Relaxed surfaces of ThCrS3 (Pnma)

Miller indices refer to the conventional cell with roughly a = 7.2 Å, b = 9.0 Å, c = 6.2 Å. A slab's termination, or an adsorbate's site, needn't be the most stable one. Unless it was free, the lattice is the bulk crystal's, which may come from another functional.

A (101) slab (24 Cr, 72 S and 24 Th atoms), relaxed in r2SCAN+rVV10 with the first 52 atoms held:
120
Lattice="8.9049 0 0 0 19.3564 0 0 0 29.8482" pbc="T T F"
Th 2.226 0.03 12.238
Th 2.226 9.708 12.238
S 0.504 7.368 12.525
S 3.948 7.368 12.525
S 0.504 17.046 12.525
S 3.948 17.046 12.525
S 4.945 4.065 12.567
S 8.413 4.065 12.567
S 4.945 13.743 12.567
S 8.413 13.743 12.567
Th 6.679 1.756 12.867
Th 6.679 11.434 12.867
Th 6.679 6.189 13.333
Th 6.679 15.867 13.333
S 6.679 8.89 14.083
S 6.679 18.569 14.083
S 0.492 1.174 14.185
S 3.96 1.174 14.185
S 0.492 10.852 14.185
S 3.96 10.852 14.185
S 2.226 4.525 14.476
S 2.226 14.203 14.476
Cr 0.001 3.774 14.936
Cr 4.451 3.774 14.936
Cr 4.454 8.576 14.905
Cr 8.904 8.576 14.905
Cr 0.001 13.452 14.936
Cr 4.451 13.452 14.936
Cr 4.454 18.254 14.905
Cr 8.904 18.254 14.905
S 6.679 3.02 15.38
S 6.679 12.698 15.38
S 4.957 6.336 15.687
S 8.401 6.336 15.687
S 2.226 8.278 15.728
S 4.957 16.014 15.687
S 8.401 16.014 15.687
S 2.226 17.957 15.728
Th 2.226 1.302 16.509
Th 2.226 10.981 16.509
Th 2.226 5.758 16.994
Th 2.226 15.436 16.994
S 4.945 0.114 17.324
S 8.413 0.114 17.324
S 0.504 3.417 17.281
S 3.948 3.417 17.281
S 4.945 9.792 17.324
S 8.413 9.792 17.324
S 0.504 13.095 17.281
S 3.948 13.095 17.281
Th 6.679 7.484 17.624
Th 6.679 17.162 17.624
S 4.974 7.968 7.831
S 8.384 7.968 7.831
S 4.974 17.646 7.831
S 8.384 17.646 7.831
Th 6.679 5.818 8.509
Th 6.679 15.496 8.509
S 6.679 2.94 8.817
S 6.679 12.618 8.817
Th 6.679 0.082 8.923
Th 6.679 9.761 8.923
S 0.362 5.193 9.435
S 4.091 5.193 9.435
S 0.362 14.871 9.435
S 4.091 14.871 9.435
S 2.226 8.569 9.729
S 2.226 18.247 9.729
Cr 4.543 2.956 10.137
Cr 8.814 2.956 10.137
Cr 0.153 7.608 10.134
Cr 4.299 7.608 10.134
Cr 4.543 12.635 10.137
Cr 8.814 12.635 10.137
Cr 0.153 17.287 10.134
Cr 4.299 17.287 10.134
S 6.679 7.358 10.724
S 6.679 17.036 10.724
S 4.903 0.706 10.931
S 8.454 0.706 10.931
S 2.226 2.583 10.873
S 4.903 10.384 10.931
S 8.454 10.384 10.931
S 2.226 12.262 10.873
Th 2.226 5.245 11.695
Th 2.226 14.923 11.695
Th 6.679 2.237 18.156
Th 6.679 11.915 18.156
S 6.679 4.9 18.925
S 0.438 6.778 18.938
S 4.014 6.778 18.938
S 6.679 14.578 18.925
S 0.438 16.456 18.938
S 4.014 16.456 18.938
S 2.226 0.144 19.134
S 2.226 9.822 19.134
Cr 0.094 4.508 19.665
Cr 4.358 4.508 19.665
Cr 4.611 9.63 19.738
Cr 8.746 9.63 19.738
Cr 0.094 14.186 19.665
Cr 4.358 14.186 19.665
Cr 4.611 19.308 19.738
Cr 8.746 19.308 19.738
S 6.679 8.628 20.12
S 6.679 18.307 20.12
S 4.831 2.334 20.45
S 8.526 2.334 20.45
S 4.831 12.012 20.45
S 8.526 12.012 20.45
Th 2.226 7.429 20.93
Th 2.226 17.107 20.93
S 2.226 4.556 20.979
S 2.226 14.234 20.979
Th 2.226 1.684 21.353
Th 2.226 11.362 21.353
S 0.529 9.214 22.039
S 3.923 9.214 22.039
S 0.529 18.892 22.039
S 3.923 18.892 22.039

A (100) slab (16 Cr, 48 S and 16 Th atoms), relaxed in r2SCAN+rVV10:
80
Lattice="8.9049 0 0 0 12.3669 0 0 0 29.3202" pbc="T T F"
S 4.729 11.363 7.871
S 8.608 11.363 7.871
S 4.608 5.138 8.088
S 8.729 5.138 8.088
S 2.216 2.891 8.176
Th 2.216 0.107 8.466
S 6.669 2.326 8.723
S 6.669 8.484 8.655
Cr 0 3.018 9.199
Cr 4.433 3.018 9.199
Cr 4.527 9.347 9.195
Cr 8.81 9.347 9.195
S 2.216 9.939 9.422
Th 2.216 5.465 9.471
Th 6.669 12.157 9.729
Th 6.669 5.962 9.752
S 0.487 1.041 10.482
S 3.945 1.041 10.482
S 0.451 7.369 10.554
S 3.981 7.369 10.554
S 4.897 4.151 11.492
S 8.441 4.151 11.492
S 4.947 10.393 11.573
S 8.391 10.393 11.573
Th 2.216 2.677 12.033
Th 2.216 9.094 12.037
S 6.669 0.868 12.435
S 6.669 6.991 12.458
Cr 4.456 6.224 12.71
Cr 8.881 6.224 12.71
Cr 4.486 0.047 12.806
Cr 8.852 0.047 12.806
S 2.216 5.395 12.887
S 2.216 11.689 13.102
Th 6.669 3.397 13.601
Th 6.669 9.582 13.604
S 0.464 8.196 14.109
S 3.969 8.196 14.109
S 0.448 2.045 14.15
S 3.985 2.045 14.15
S 4.904 5.107 15.092
S 8.434 5.107 15.092
S 4.91 11.319 15.173
S 8.428 11.319 15.173
Th 2.216 6.441 15.594
Th 2.216 0.346 15.725
S 6.669 8.595 16.232
S 6.669 2.298 16.289
Cr 4.451 3.128 16.54
Cr 8.886 3.128 16.54
Cr 0.05 9.314 16.472
Cr 4.383 9.314 16.472
S 2.216 3.863 16.784
S 2.216 10.165 16.855
Th 6.669 5.984 17.184
Th 6.669 11.957 17.276
S 0.518 7.274 17.654
S 3.915 7.274 17.654
S 0.418 1.071 17.806
S 4.015 1.071 17.806
S 4.91 4.278 18.694
S 8.427 4.278 18.694
S 4.927 10.297 18.801
S 8.411 10.297 18.801
Th 2.216 2.886 19.512
Th 2.216 9.037 19.536
Th 6.669 2.386 19.811
S 6.669 6.87 19.781
Cr 0.064 6.259 20.043
Cr 4.369 6.259 20.043
Cr 0.006 12.281 20.084
Cr 4.427 12.281 20.084
S 2.216 5.412 20.579
S 2.216 11.563 20.588
Th 6.669 9.37 20.808
S 6.669 12.169 21.043
S 0.164 2.048 21.183
S 4.268 2.048 21.183
S 0.269 8.249 21.399
S 4.164 8.249 21.399

A (101) slab (24 Cr, 72 S and 24 Th atoms), relaxed in r2SCAN+rVV10 with the first 58 atoms held:
120
Lattice="8.9049 0 0 0 19.3564 0 0 0 30.3195" pbc="T T F"
S 6.679 3.163 12.173
S 6.679 12.841 12.173
S 0.492 5.124 12.275
S 3.96 5.124 12.275
S 0.492 14.802 12.275
S 3.96 14.802 12.275
S 2.226 8.476 12.567
S 2.226 18.154 12.567
Cr 4.454 2.848 12.996
Cr 8.904 2.848 12.996
Cr 0.001 7.725 13.027
Cr 4.451 7.725 13.027
Cr 4.454 12.527 12.996
Cr 8.904 12.527 12.996
Cr 0.001 17.403 13.027
Cr 4.451 17.403 13.027
S 6.679 6.971 13.47
S 6.679 16.649 13.47
S 4.957 0.609 13.778
S 8.401 0.609 13.778
S 2.226 2.551 13.818
S 4.957 10.287 13.778
S 8.401 10.287 13.778
S 2.226 12.229 13.818
Th 2.226 5.253 14.6
Th 2.226 14.931 14.6
Th 2.226 0.03 15.085
Th 2.226 9.708 15.085
S 4.945 4.065 15.414
S 8.413 4.065 15.414
S 0.504 7.368 15.372
S 3.948 7.368 15.372
S 4.945 13.743 15.414
S 8.413 13.743 15.414
S 0.504 17.046 15.372
S 3.948 17.046 15.372
Th 6.679 1.756 15.714
Th 6.679 11.434 15.714
Th 6.679 6.189 16.181
Th 6.679 15.867 16.181
S 6.679 8.89 16.93
S 6.679 18.569 16.93
S 0.492 1.174 17.032
S 3.96 1.174 17.032
S 0.492 10.852 17.032
S 3.96 10.852 17.032
S 2.226 4.525 17.324
S 2.226 14.203 17.324
Cr 0.001 3.774 17.784
Cr 4.451 3.774 17.784
Cr 4.454 8.576 17.753
Cr 8.904 8.576 17.753
Cr 0.001 13.452 17.784
Cr 4.451 13.452 17.784
Cr 4.454 18.254 17.753
Cr 8.904 18.254 17.753
S 6.679 3.02 18.227
S 6.679 12.698 18.227
S 2.226 1.954 8.13
S 2.226 11.632 8.13
S 6.679 1.329 8.642
S 6.679 11.007 8.642
Cr 4.548 2.294 8.771
Cr 8.809 2.294 8.771
S 2.226 6.857 8.81
Cr 4.548 11.972 8.771
Cr 8.809 11.972 8.771
S 2.226 16.535 8.81
S 4.855 4.556 8.986
S 8.503 4.556 8.986
S 4.855 14.235 8.986
S 8.503 14.235 8.986
Th 2.226 9.22 9.932
Th 2.226 18.898 9.932
Th 2.226 4.467 10.02
Th 2.226 14.145 10.02
S 4.936 8.042 10.655
S 8.422 8.042 10.655
S 4.936 17.72 10.655
S 8.422 17.72 10.655
S 0.483 1.688 10.876
S 3.97 1.688 10.876
Th 6.679 5.684 10.854
S 0.483 11.366 10.876
S 3.97 11.366 10.876
Th 6.679 15.362 10.854
Th 6.679 0.472 11.326
Th 6.679 10.15 11.326
S 4.96 6.264 18.462
S 8.398 6.264 18.462
S 2.226 8.187 18.524
S 4.96 15.942 18.462
S 8.398 15.942 18.462
S 2.226 17.865 18.524
Th 2.226 1.152 19.332
Th 2.226 10.831 19.332
Th 2.226 5.707 19.966
Th 2.226 15.385 19.966
S 0.501 3.275 20.213
S 3.952 3.275 20.213
S 0.501 12.953 20.213
S 3.952 12.953 20.213
S 4.802 9.541 20.288
S 8.555 9.541 20.288
S 4.802 19.219 20.288
S 8.555 19.219 20.288
Th 6.679 7.22 20.48
Th 6.679 16.898 20.48
Th 6.679 1.811 20.605
Th 6.679 11.489 20.605
S 0.256 6.553 21.748
S 4.196 6.553 21.748
S 0.256 16.231 21.748
S 4.196 16.231 21.748
Cr 5.237 4.492 21.942
Cr 8.12 4.492 21.942
Cr 5.237 14.171 21.942
Cr 8.12 14.171 21.942
S 6.679 2.982 23.015
S 6.679 12.661 23.015

A (121) slab (32 Cr, 96 S and 32 Th atoms), relaxed in r2SCAN+rVV10 with the first 60 atoms held:
160
Lattice="15.2393 0 0 -5.2035 16.5515 0 0 0 28.0051" pbc="T T F"
Th 1.736 0.471 11.832
Th 6.754 8.746 11.832
Th 3.743 4.464 12.164
S 2.107 6.793 12.229
Th 8.761 12.74 12.164
S 7.125 15.069 12.229
Cr 5.3 1.2 12.382
Cr 12.921 1.2 12.384
Cr 0.189 5.294 12.361
Cr 7.81 5.294 12.362
Cr 2.699 9.475 12.384
Cr 10.318 9.476 12.382
Cr -2.411 13.569 12.362
Cr 5.207 13.57 12.361
S 13.485 3.854 12.528
S 3.264 12.129 12.528
Th 11.865 6.178 12.594
Th 1.643 14.454 12.594
Th 8.854 1.869 12.913
Th -1.368 10.145 12.913
S 6.455 3.496 13.264
S 11.473 11.772 13.264
S 9.787 4.463 13.425
S -0.435 12.739 13.425
S 3.356 1.961 13.617
S 8.374 10.237 13.617
S 14.897 0.879 13.694
S -0.977 7.424 13.655
S 4.676 9.155 13.694
S 4.041 15.7 13.655
S 10.951 8.21 14.311
S 0.73 16.486 14.311
S 11.566 1.604 14.354
S 7.218 7.075 14.374
S 1.344 9.879 14.354
S -3.004 15.351 14.374
S 0.823 4.562 14.549
S 5.841 12.838 14.549
S 4.134 5.564 14.761
S 9.152 13.84 14.761
Th 1.736 7.169 15.083
Th 6.754 15.445 15.083
Th 13.964 2.886 15.415
Th 3.743 11.162 15.415
S 12.328 5.216 15.479
S 2.107 13.491 15.479
Cr 2.792 3.716 15.613
Cr 10.41 3.717 15.611
Cr -2.319 7.898 15.634
Cr 5.3 7.899 15.633
Cr 0.189 11.993 15.611
Cr 7.81 11.992 15.613
Cr -4.922 16.174 15.633
Cr 2.699 16.174 15.634
S 8.467 2.276 15.778
Th 6.847 4.6 15.845
S -1.754 10.552 15.778
Th -3.375 12.876 15.845
Th 3.836 0.291 16.163
Th 8.854 8.567 16.163
S 0.673 3.413 7.749
S 6.898 4.737 7.696
S 5.691 11.689 7.749
S -3.323 13.013 7.696
S 10.827 7.959 7.911
S 0.606 16.235 7.911
S 12.277 1.9 7.997
S 2.056 10.176 7.997
S 9.18 0.758 8.222
S -1.041 9.034 8.222
Th 6.866 2.147 8.775
Th 11.884 10.423 8.775
Th 8.975 6.155 8.968
S 7.128 8.159 9.014
Th -1.247 14.431 8.968
S -3.093 16.435 9.014
Cr 2.478 3.156 9.141
Cr 5.551 6.333 9.07
Cr 12.777 7.119 9.091
Cr 7.496 11.432 9.141
Cr 10.569 14.609 9.07
Cr 2.556 15.395 9.091
Cr 10.404 2.747 9.19
S 3.314 5.486 9.176
Cr 0.182 11.023 9.19
S 8.331 13.762 9.176
Th 1.678 7.806 9.473
Th 6.695 16.082 9.473
Th 14.078 3.336 9.603
Th 3.856 11.612 9.603
S 11.554 5.016 9.708
S 1.333 13.292 9.708
S -0.53 6.136 10.141
S 4.488 14.412 10.141
S 4.538 2.426 10.335
S 9.556 10.702 10.335
S 8.509 3.61 10.429
S -1.712 11.886 10.429
S 14.299 0.669 10.457
S 4.077 8.945 10.457
S 7.207 0.41 11.128
S 12.225 8.686 11.128
S 10.94 1.441 11.161
S 1.295 3.205 11.212
S 0.719 9.717 11.161
S 6.313 11.481 11.212
S 5.804 6.157 11.411
S -4.418 14.433 11.411
S 9.207 7.12 11.555
S -1.015 15.396 11.555
S 1.376 1.938 16.462
S 6.394 10.214 16.462
S 4.801 2.874 16.566
S 9.819 11.15 16.566
S 9.306 5.825 16.773
S -0.916 14.101 16.773
S 13.593 0.359 16.858
S -0.346 7.608 16.852
S 3.371 8.635 16.858
S 4.672 15.884 16.852
S 6.501 0.102 17.557
S 2.06 5.434 17.558
S 11.519 8.378 17.557
S 7.078 13.71 17.558
S 6.081 6.656 17.668
S -4.14 14.932 17.668
S 11.129 2.907 17.841
S 0.908 11.183 17.841
S -0.967 4.037 18.268
S 4.051 12.312 18.268
Th 11.751 5.713 18.396
Th 1.53 13.989 18.396
Th 8.914 1.247 18.531
Th -1.307 9.523 18.531
S 7.265 3.567 18.83
S -2.956 11.842 18.83
Cr 13.063 1.939 18.914
Cr 5.033 2.718 18.912
Cr 8.114 5.872 18.871
Cr 0.182 6.329 18.852
Cr 2.842 10.215 18.914
Cr 10.051 10.994 18.912
Cr -2.107 14.148 18.871
Cr 5.2 14.605 18.852
S 3.456 0.91 18.98
Th 1.616 2.914 19.03
S 8.474 9.186 18.98
Th 6.634 11.189 19.03
Th 3.731 6.911 19.198
Th 8.749 15.186 19.198
S 11.643 0.022 19.772
S 1.421 8.298 19.772
S -1.711 7.171 20.018
S 3.307 15.447 20.018
S -0.23 1.096 20.077
S 4.788 9.372 20.077
S 3.711 4.325 20.288
S 9.929 5.61 20.257
S 8.729 12.601 20.288
S -0.293 13.886 20.257

A (011) slab (24 Cr, 72 S and 24 Th atoms), relaxed in r2SCAN+rVV10 with the first 48 atoms held:
120
Lattice="10.8412 0 0 0 14.8906 0 0 0 30.2726" pbc="T T F"
Cr 2.028 0.024 12.305
Cr 7.449 3.698 12.305
Cr 2.028 7.47 12.305
Cr 7.449 11.144 12.305
S 4.331 0.308 12.889
S 9.752 3.415 12.889
S 4.331 7.753 12.889
S 9.752 10.86 12.889
S 1.813 4.989 13.474
S 7.234 6.179 13.474
S 1.813 12.434 13.474
S 7.234 13.625 13.474
Th 9.096 0.857 13.833
Th 3.676 2.865 13.833
Th 9.096 8.303 13.833
Th 3.676 10.31 13.833
S 1.282 1.248 14.261
S 6.703 2.475 14.261
S 1.282 8.693 14.261
S 6.703 9.92 14.261
Cr 5.683 0.024 14.843
Cr 0.263 3.698 14.843
Cr 5.683 7.47 14.843
Cr 0.263 11.144 14.843
S 4.662 4.989 15.453
S 10.083 6.179 15.453
S 4.662 12.434 15.453
S 10.083 13.625 15.453
Th 7.685 4.595 15.865
Th 2.265 6.573 15.865
Th 7.685 12.04 15.865
Th 2.265 14.018 15.865
S 4.111 1.248 16.225
S 9.532 2.475 16.225
S 4.111 8.693 16.225
S 9.532 9.92 16.225
S 1.623 3.995 16.789
S 7.044 7.173 16.789
S 1.623 11.44 16.789
S 7.044 14.618 16.789
Cr 9.342 0.024 17.384
Cr 3.922 3.698 17.384
Cr 9.342 7.47 17.384
Cr 3.922 11.144 17.384
S 0.804 0.308 17.968
S 6.225 3.415 17.968
S 0.804 7.753 17.968
S 6.225 10.86 17.968
S 7.202 0.16 8.255
S 1.782 3.563 8.255
S 7.202 7.605 8.255
S 1.782 11.008 8.255
S 5.132 4.759 8.357
S 10.553 6.409 8.357
S 5.132 12.204 8.357
S 10.553 13.854 8.357
Th 1.441 0.974 9.137
S 4.34 1.482 9.128
S 9.76 2.24 9.128
Th 6.861 2.748 9.137
Th 1.441 8.42 9.137
S 4.34 8.928 9.128
S 9.76 9.686 9.128
Th 6.861 10.194 9.137
Cr 8.972 0.062 9.781
Cr 3.551 3.661 9.781
Cr 8.972 7.507 9.781
Cr 3.551 11.106 9.781
S 8.117 5.064 10.347
S 2.696 6.104 10.347
S 8.117 12.51 10.347
S 2.696 13.549 10.347
Th 0.188 4.576 10.454
Th 5.609 6.592 10.454
Th 0.188 12.021 10.454
Th 5.609 14.037 10.454
S 7.476 1.162 11.329
S 2.056 2.561 11.329
S 7.476 8.607 11.329
S 2.056 10.006 11.329
S 5.149 3.944 11.608
S 10.569 7.224 11.608
S 5.149 11.39 11.608
S 10.569 14.669 11.608
S 9.091 4.918 18.556
S 3.67 6.25 18.556
S 9.091 12.363 18.556
S 3.67 13.695 18.556
Th 5.592 0.909 18.876
Th 0.172 2.814 18.876
Th 5.592 8.354 18.876
Th 0.172 10.259 18.876
S 8.547 1.271 19.341
S 3.127 2.452 19.341
S 8.547 8.716 19.341
S 3.127 9.897 19.341
Cr 7.542 3.727 20.082
Cr 2.121 7.441 20.082
Cr 7.542 11.172 20.082
Cr 2.121 14.887 20.082
S 1.105 4.925 20.599
S 6.525 6.243 20.599
S 1.105 12.37 20.599
S 6.525 13.688 20.599
Th 4.119 4.698 20.747
Th 9.539 6.47 20.747
Th 4.119 12.143 20.747
Th 9.539 13.916 20.747
S 0.454 1.151 21.367
S 5.875 2.572 21.367
S 0.454 8.596 21.367
S 5.875 10.017 21.367
Cr 5.379 0.359 22.055
Cr 10.8 3.364 22.055
Cr 5.379 7.804 22.055
Cr 10.8 10.809 22.055
S 8.696 4.342 22.193
S 3.275 6.826 22.193
S 8.696 11.787 22.193
S 3.275 14.271 22.193

A (111) slab (24 Cr, 72 S and 24 Th atoms), relaxed in r2SCAN+rVV10 with the first 44 atoms held:
120
Lattice="10.8412 0 0 -3.7876 18.0255 0 0 0 28.3713" pbc="T T F"
S 8.867 8.183 12.006
S 1.553 17.196 12.006
S 0.323 3.543 12.17
S 3.85 12.555 12.17
Cr 5.555 1.879 12.437
Cr 7.316 6.346 12.409
Cr -1.76 10.892 12.437
Cr 0.002 15.359 12.409
S 10.761 0.154 12.677
S 3.446 9.167 12.677
S 5.744 4.556 12.861
S -1.57 13.569 12.861
S 7.858 1.784 13.08
S 0.544 10.797 13.08
S 0.875 7.068 13.64
S 4.401 16.081 13.64
Th 3.898 6.511 13.758
Th 7.425 15.524 13.758
Th 1.782 1.706 14.17
S 8.677 5.494 14.184
Th 5.308 10.719 14.17
S 1.362 14.507 14.184
S 6.295 8.052 14.311
S -1.019 17.065 14.311
Cr 9.21 0.449 14.534
Cr 0.134 4.914 14.508
Cr 1.896 9.462 14.534
Cr 3.661 13.927 14.508
S 4.809 1.787 14.743
S 8.336 10.8 14.743
S 2.437 4.351 14.831
S 5.964 13.363 14.831
Th -1.523 8.145 14.873
Th 2.004 17.158 14.873
Th 7.202 3.365 15.301
Th -0.112 12.377 15.301
S 10.23 2.801 15.434
S 2.915 11.814 15.434
S 3.256 8.12 15.975
S 6.783 17.132 15.975
S 5.34 5.321 16.201
S -1.974 14.334 16.201
S 7.638 0.681 16.366
S 0.323 9.693 16.366
S 8.643 2.164 7.841
S 1.328 11.177 7.841
Cr 7.256 0.369 8.45
Cr 9.253 4.295 8.377
Cr -0.058 9.382 8.45
Cr 1.939 13.308 8.377
S 3.572 3.005 8.519
S 7.099 12.018 8.519
S 9.158 7.681 8.563
S 1.843 16.694 8.563
S 0.619 4.805 8.774
S 4.146 13.818 8.774
S 0.987 0.955 9.454
S 4.513 9.967 9.454
Th 3.835 0.412 9.729
Th 7.362 9.425 9.729
S 1.433 8.322 9.931
S 4.96 17.335 9.931
S 6.317 1.85 10.167
Cr 1.821 3.286 10.197
Th 5.218 4.389 10.177
S -0.998 10.863 10.167
Cr 5.347 12.299 10.197
Th -2.096 13.402 10.177
S 5.977 7.075 10.448
Cr 3.742 7.885 10.404
S -1.337 16.087 10.448
Cr 7.269 16.898 10.404
S 8.281 4.644 10.452
S 0.966 13.657 10.452
Th 9.393 1.94 10.647
Th 2.079 10.952 10.647
Th -0.121 6.234 10.973
Th 3.405 15.247 10.973
S 2.952 5.722 11.19
S 6.479 14.735 11.19
S 3.29 2.174 11.818
S 6.817 11.187 11.818
Cr 5.493 8.172 16.635
Cr -1.822 17.185 16.635
Cr 3.752 3.558 16.751
S -0.082 6.306 16.811
Cr 7.279 12.571 16.751
S 3.445 15.319 16.811
S 2.245 1.739 17.207
S 7.77 7.655 17.191
S 5.772 10.752 17.207
S 0.455 16.668 17.191
S 8.149 4.177 17.914
S 0.835 13.189 17.914
Th 0.236 3.725 18.051
Th 3.763 12.738 18.051
Th 1.726 7.748 18.459
Th 5.252 16.761 18.459
Cr 7.475 1.95 18.632
S 5.181 2.712 18.643
S 2.918 5.128 18.573
Cr 0.16 10.963 18.632
S -2.134 11.725 18.643
S 6.444 14.141 18.573
Cr 9.273 6.558 18.773
Cr 1.958 15.57 18.773
Th 5.756 5.473 18.876
Th -1.559 14.485 18.876
S 4.78 8.052 18.972
S -2.534 17.064 18.972
S 9.779 1.441 19.092
S 2.465 10.454 19.092
Th 3.91 0.255 19.26
Th 7.437 9.268 19.26
S -0.655 8.932 19.634
S 2.872 17.945 19.634
S 0.172 5.644 20.015
S 3.698 14.657 20.015
S 7.554 6.812 20.518
S 0.24 15.824 20.518

A (201) slab (32 Cr, 96 S and 32 Th atoms), relaxed in r2SCAN+rVV10 with the first 62 atoms held:
160
Lattice="8.9049 0 0 0 28.8702 0 0 0 27.977" pbc="T T F"
S 4.957 3.38 11.982
S 8.401 3.38 11.982
Cr 4.454 5.752 11.982
Cr 8.904 5.752 11.982
S 4.957 17.815 11.982
S 8.401 17.815 11.982
Cr 4.454 20.187 11.982
Cr 8.904 20.187 11.982
S 0.492 8.138 12.052
S 3.96 8.138 12.052
S 0.492 22.573 12.052
S 3.96 22.573 12.052
S 0.504 0.098 12.525
S 3.948 0.098 12.525
S 0.504 14.533 12.525
S 3.948 14.533 12.525
S 2.226 5.2 12.66
S 2.226 19.635 12.66
Th 6.679 13.154 12.9
Th 6.679 27.589 12.9
Th 2.226 2.403 13.026
Th 2.226 16.838 13.026
S 2.226 11.206 13.431
S 2.226 25.641 13.431
Cr 0.001 10.346 13.618
Cr 4.451 10.346 13.618
Cr 0.001 24.781 13.618
Cr 4.451 24.781 13.618
S 6.679 9.488 13.788
S 6.679 23.923 13.788
Th 6.679 3.825 14.189
Th 6.679 18.26 14.189
Th 2.226 7.494 14.289
Th 2.226 21.929 14.289
S 6.679 1.022 14.498
S 6.679 15.457 14.498
S 4.945 6.103 14.666
S 8.413 6.103 14.666
S 4.945 20.539 14.666
S 8.413 20.539 14.666
Cr 4.454 0.455 15.171
Cr 8.904 0.455 15.171
S 0.492 2.841 15.241
S 3.96 2.841 15.241
S 4.957 12.517 15.171
S 8.401 12.517 15.171
Cr 4.454 14.89 15.171
Cr 8.904 14.89 15.171
S 0.492 17.276 15.241
S 3.96 17.276 15.241
S 4.957 26.953 15.171
S 8.401 26.953 15.171
S 0.504 9.236 15.715
S 3.948 9.236 15.715
S 0.504 23.671 15.715
S 3.948 23.671 15.715
S 2.226 14.338 15.85
S 2.226 28.773 15.85
Th 6.679 7.856 16.09
Th 6.679 22.291 16.09
Th 2.226 11.54 16.215
Th 2.226 25.976 16.215
S 6.679 11.552 7.815
S 6.679 25.987 7.815
S 4.903 2.298 8.228
S 8.455 2.298 8.228
Th 6.679 14.199 8.237
S 4.903 16.734 8.228
S 8.455 16.734 8.228
Th 6.679 28.634 8.237
Th 2.226 3.702 8.331
Th 2.226 18.137 8.331
S 4.794 8.749 8.833
S 8.563 8.749 8.833
S 4.794 23.185 8.833
S 8.563 23.185 8.833
Cr 4.547 11.135 8.852
Cr 8.811 11.135 8.852
S 0.39 13.533 8.888
S 4.062 13.533 8.888
Cr 4.547 25.57 8.852
Cr 8.811 25.57 8.852
S 0.39 27.968 8.888
S 4.062 27.968 8.888
S 0.475 5.471 9.224
S 3.978 5.471 9.224
S 0.475 19.906 9.224
S 3.978 19.906 9.224
S 2.226 10.612 9.339
S 2.226 25.047 9.339
Th 6.679 3.922 9.801
Th 2.226 7.866 9.821
Th 6.679 18.357 9.801
Th 2.226 22.301 9.821
S 2.226 1.98 10.295
S 2.226 16.415 10.295
Cr 0.045 1.136 10.362
Cr 4.408 1.136 10.362
Cr 0.045 15.571 10.362
Cr 4.408 15.571 10.362
S 6.679 0.625 10.775
S 6.679 15.06 10.775
Th 6.679 9.1 10.85
Th 6.679 23.535 10.85
Th 2.226 12.752 11.054
Th 2.226 27.187 11.054
S 6.679 6.282 11.245
S 6.679 20.717 11.245
S 4.954 11.412 11.477
S 8.403 11.412 11.477
S 4.954 25.847 11.477
S 8.403 25.847 11.477
S 2.226 5.606 16.427
S 2.226 20.041 16.427
S 6.679 4.117 16.932
Cr 4.515 5.048 16.866
Cr 8.843 5.048 16.866
S 6.679 18.552 16.932
Cr 4.515 19.483 16.866
Cr 8.843 19.483 16.866
Th 6.679 12.782 17.441
Th 6.679 27.217 17.441
S 4.923 0.786 17.592
S 8.434 0.786 17.592
Th 2.226 2.164 17.59
S 4.923 15.221 17.592
S 8.434 15.221 17.592
Th 2.226 16.599 17.59
S 6.679 10.026 17.827
S 6.679 24.461 17.827
S 4.847 7.116 18.31
S 8.51 7.116 18.31
S 4.847 21.551 18.31
S 8.51 21.551 18.31
Cr 0.089 9.481 18.369
Cr 4.364 9.481 18.369
S 0.393 11.906 18.42
S 4.059 11.906 18.42
Cr 0.089 23.916 18.369
Cr 4.364 23.916 18.369
S 0.393 26.341 18.42
S 4.059 26.341 18.42
Th 6.679 2.363 19.005
S 0.4 3.874 19.001
S 4.052 3.874 19.001
Th 2.226 6.391 18.965
Th 6.679 16.798 19.005
S 0.4 18.309 19.001
S 4.052 18.309 19.001
Th 2.226 20.826 18.965
S 2.226 9.057 19.388
S 2.226 23.492 19.388
Cr 0.129 14.036 19.573
Cr 4.323 14.036 19.573
Cr 0.129 28.471 19.573
Cr 4.323 28.471 19.573
S 2.226 0.601 19.895
S 2.226 15.036 19.895
S 6.679 14.239 20.221
S 6.679 28.674 20.221
